Relaxed surfaces of CHP (R3m)

Miller indices refer to the conventional cell with roughly a = 3.0 Å, c = 13.3 Å. A slab's termination, or an adsorbate's site, needn't be the most stable one. Unless it was free, the lattice is the bulk crystal's, which may come from another functional.

A (0001) slab (3 C, 3 H and 3 P atoms), relaxed in r2SCAN+rVV10 with the first 3 atoms held:
9
Lattice="2.9031 0 0 -1.4516 2.5142 0 0 0 24.6955" pbc="T T F"
P 0 1.676 11.402
C 0 0 12.198
H 0 0 13.294
P 0 0 6.632
C 1.452 0.838 7.439
H 1.452 0.838 8.536
P 1.452 0.838 16.134
C 0 1.676 16.942
H 0 1.676 18.042

A (1 0 -1 10) slab (10 C, 10 H and 10 P atoms), relaxed in r2SCAN+rVV10 with the first 12 atoms held:
30
Lattice="2.9031 0 0 0 9.5513 0 0 0 26.5566" pbc="T T F"
P 1.452 4.768 11.294
C 1.452 6.62 11.4
H 0 9.352 11.644
P 0 6.974 12.5
C 0 8.826 12.606
H 1.452 2.007 12.85
P 1.452 9.18 13.706
C 1.452 1.481 13.812
H 0 4.213 14.056
P 0 1.835 14.912
C 0 3.687 15.018
H 1.452 6.419 15.262
H 0 8.913 6.927
C 0 0.149 7.676
H 1.452 2.835 8.046
P 1.452 0.413 8.59
C 1.452 2.246 8.973
H 0 4.917 9.227
P 0 2.538 10.085
C 0 4.4 10.197
H 1.452 7.16 10.442
P 1.452 4.039 16.127
C 1.452 5.89 16.229
H 0 8.587 16.44
P 0 6.237 17.346
C 0 8.088 17.416
H 1.452 1.391 17.508
C 1.452 0.861 18.459
P 1.452 8.551 18.506
P 0 0.884 19.585

A (01-18) slab (10 C, 10 H and 10 P atoms), relaxed in r2SCAN+rVV10 with the first 12 atoms held:
30
Lattice="2.9031 0 0 0 8.1205 0 0 0 27.4962" pbc="T T F"
P 1.452 6.617 11.076
C 0 7.758 11.26
H 0 0.256 12.165
P 0 4.541 12.494
C 1.452 5.682 12.678
H 1.452 6.3 13.583
P 1.452 2.465 13.913
C 0 3.606 14.097
H 0 4.225 15.002
P 0 0.389 15.331
C 1.452 1.53 15.516
H 1.452 2.149 16.421
H 1.452 7.111 7.137
P 0 5.206 7.449
C 1.452 6.101 7.538
P 1.452 2.725 8.288
C 0 3.838 8.651
P 0 0.571 9.65
H 0 4.248 9.671
C 1.452 1.712 9.844
H 1.452 2.309 10.765
P 1.452 6.419 16.724
C 0 7.562 16.922
H 0 0.057 17.831
P 0 4.296 18.139
C 1.452 5.458 18.296
H 1.452 6.069 19.21
C 0 3.446 19.774
P 1.452 2.254 19.946
H 0 4.196 20.581

A (01-18) slab (10 C, 10 H and 10 P atoms), relaxed in r2SCAN+rVV10 with the first 12 atoms held:
30
Lattice="2.9031 0 0 0 8.1205 0 0 0 27.4962" pbc="T T F"
P 1.452 6.617 11.076
C 0 7.758 11.26
H 0 0.256 12.165
P 0 4.541 12.494
C 1.452 5.682 12.678
H 1.452 6.3 13.583
P 1.452 2.465 13.913
C 0 3.606 14.097
H 0 4.225 15.002
P 0 0.389 15.331
C 1.452 1.53 15.516
H 1.452 2.149 16.421
H 1.452 7.098 7.103
P 0 5.204 7.447
C 1.452 6.095 7.521
P 1.452 2.725 8.285
C 0 3.839 8.649
P 0 0.57 9.649
H 0 4.246 9.67
C 1.452 1.711 9.843
H 1.452 2.309 10.762
P 1.452 6.416 16.74
C 0 7.562 16.923
H 0 0.061 17.829
P 0 4.298 18.205
C 1.452 5.486 18.326
H 1.452 6.115 19.226
P 1.452 2.412 19.6
C 0 3.504 19.875
H 0 4.174 20.739
